Relaxed surfaces of NdOCl (P4/nmm)

Miller indices refer to the conventional cell with roughly a = 4.0 Å, c = 6.8 Å. A slab's termination, or an adsorbate's site, needn't be the most stable one. Unless it was free, the lattice is the bulk crystal's, which may come from another functional.

A (001) slab (4 Cl, 4 Nd and 4 O atoms), relaxed in r2SCAN+rVV10:
12
Lattice="4.0338 0 0 0 4.0338 0 0 0 27.3104" pbc="T T F"
Cl 1.008 1.008 7.673
Nd 3.025 3.025 9.088
O 3.025 1.008 10.272
O 1.008 3.025 10.272
Nd 1.008 1.008 11.455
Cl 3.025 3.025 12.786
Cl 1.008 1.008 14.525
Nd 3.025 3.025 15.856
O 3.025 1.008 17.039
O 1.008 3.025 17.039
Nd 1.008 1.008 18.222
Cl 3.025 3.025 19.638

A (101) slab (10 Cl, 10 Nd and 10 O atoms), relaxed in r2SCAN+rVV10:
30
Lattice="4.0338 0 0 0 7.8726 0 0 0 31.9952" pbc="T T F"
Cl 1.008 1.692 7.793
O 1.008 6.309 8.227
Nd 3.025 7.315 8.788
Nd 1.008 4.268 9.336
O 3.025 5.257 9.89
Cl 3.025 2.069 10.453
Cl 1.008 7.418 11.219
O 1.008 4.266 11.664
Nd 3.025 5.272 12.275
Nd 1.008 2.204 12.789
O 3.025 3.237 13.407
Cl 3.025 0.034 13.836
Cl 1.008 5.388 14.685
O 1.008 2.191 15.132
Nd 3.025 3.207 15.742
Nd 1.008 0.138 16.253
O 3.025 1.154 16.863
Cl 3.025 5.828 17.311
Cl 1.008 3.31 18.16
O 1.008 0.107 18.588
Nd 3.025 1.14 19.207
Nd 1.008 5.945 19.72
O 3.025 6.951 20.331
Cl 3.025 3.799 20.777
Cl 1.008 1.276 21.542
O 1.008 5.959 22.105
Nd 3.025 6.949 22.659
Nd 1.008 3.902 23.208
O 3.025 4.908 23.768
Cl 3.025 1.652 24.203

A (201) slab (12 Cl, 12 Nd and 12 O atoms), relaxed in r2SCAN+rVV10:
36
Lattice="4.0338 0 0 0 14.1103 0 0 0 27.6112" pbc="T T F"
Cl 1.008 2.001 7.763
Nd 1.008 4.726 8.803
O 3.025 5.753 8.856
O 1.008 13.126 8.999
Nd 3.025 0.118 9.3
Cl 1.008 8.62 9.662
Cl 3.025 3.008 10.332
Nd 1.008 11.458 10.61
O 1.008 5.527 10.884
O 3.025 12.566 10.884
Nd 3.025 6.71 11.038
Cl 1.008 0.862 11.657
Cl 3.025 9.657 12.168
Nd 1.008 3.86 12.583
O 3.025 5.045 12.796
O 1.008 12.075 12.842
Nd 3.025 13.229 13.182
Cl 1.008 7.424 13.521
Cl 3.025 2.073 14.09
Nd 1.008 10.379 14.429
O 1.008 4.453 14.815
O 3.025 11.533 14.769
Nd 3.025 5.638 15.028
Cl 1.008 13.951 15.443
Cl 3.025 8.635 15.954
Nd 1.008 2.787 16.573
O 3.025 3.97 16.727
O 1.008 11.042 16.727
Nd 3.025 12.15 17.001
Cl 1.008 6.489 17.279
Cl 3.025 0.878 17.949
Nd 1.008 9.38 18.312
O 3.025 10.481 18.612
O 1.008 3.744 18.755
Nd 3.025 4.771 18.808
Cl 3.025 7.497 19.848

A (212) slab (14 Cl, 14 Nd and 14 O atoms), relaxed in r2SCAN+rVV10:
42
Lattice="7.8726 0 0 -2.0669 8.7799 0 0 0 26.6799" pbc="T T F"
Cl -0.303 8.703 7.713
O 6.398 0.012 8.233
Nd -0.419 1.938 8.317
O 5.479 2.512 8.98
Cl -0.386 5.023 9.112
Nd 4.304 0.581 9.22
Cl 2.124 2.803 9.417
Nd 5.278 7.219 9.601
O 4.233 5.285 9.779
O 3.185 7.713 10.541
Nd 2.198 5.583 10.787
Cl 7.496 1.191 11.027
Nd 5.242 3.636 10.978
Cl 0.051 7.847 10.974
O 4.284 1.489 11.351
O 3.229 4.009 12.147
Nd 2.228 1.92 12.386
Cl 0.009 4.17 12.476
Cl 5.381 6.395 12.523
Nd 3.189 8.633 12.713
O 2.188 6.531 12.942
O 3.223 0.302 13.738
Nd 0.155 6.98 13.967
Cl 0.03 0.438 14.157
Cl 5.402 2.664 14.204
Nd 3.183 4.914 14.294
O 2.182 2.825 14.533
O 1.127 5.345 15.329
Nd 0.169 3.198 15.702
Cl 5.788 5.643 15.653
Cl 3.293 7.767 15.706
Nd 3.213 1.25 15.893
O 0.16 7.9 16.139
O 1.178 1.549 16.901
Nd -1.934 8.395 17.078
Cl 3.287 4.031 17.263
Nd 1.107 6.252 17.46
Cl 5.797 1.81 17.568
O -0.068 4.322 17.7
Nd 5.83 4.896 18.363
O -0.987 6.822 18.447
Cl 3.647 6.91 18.967
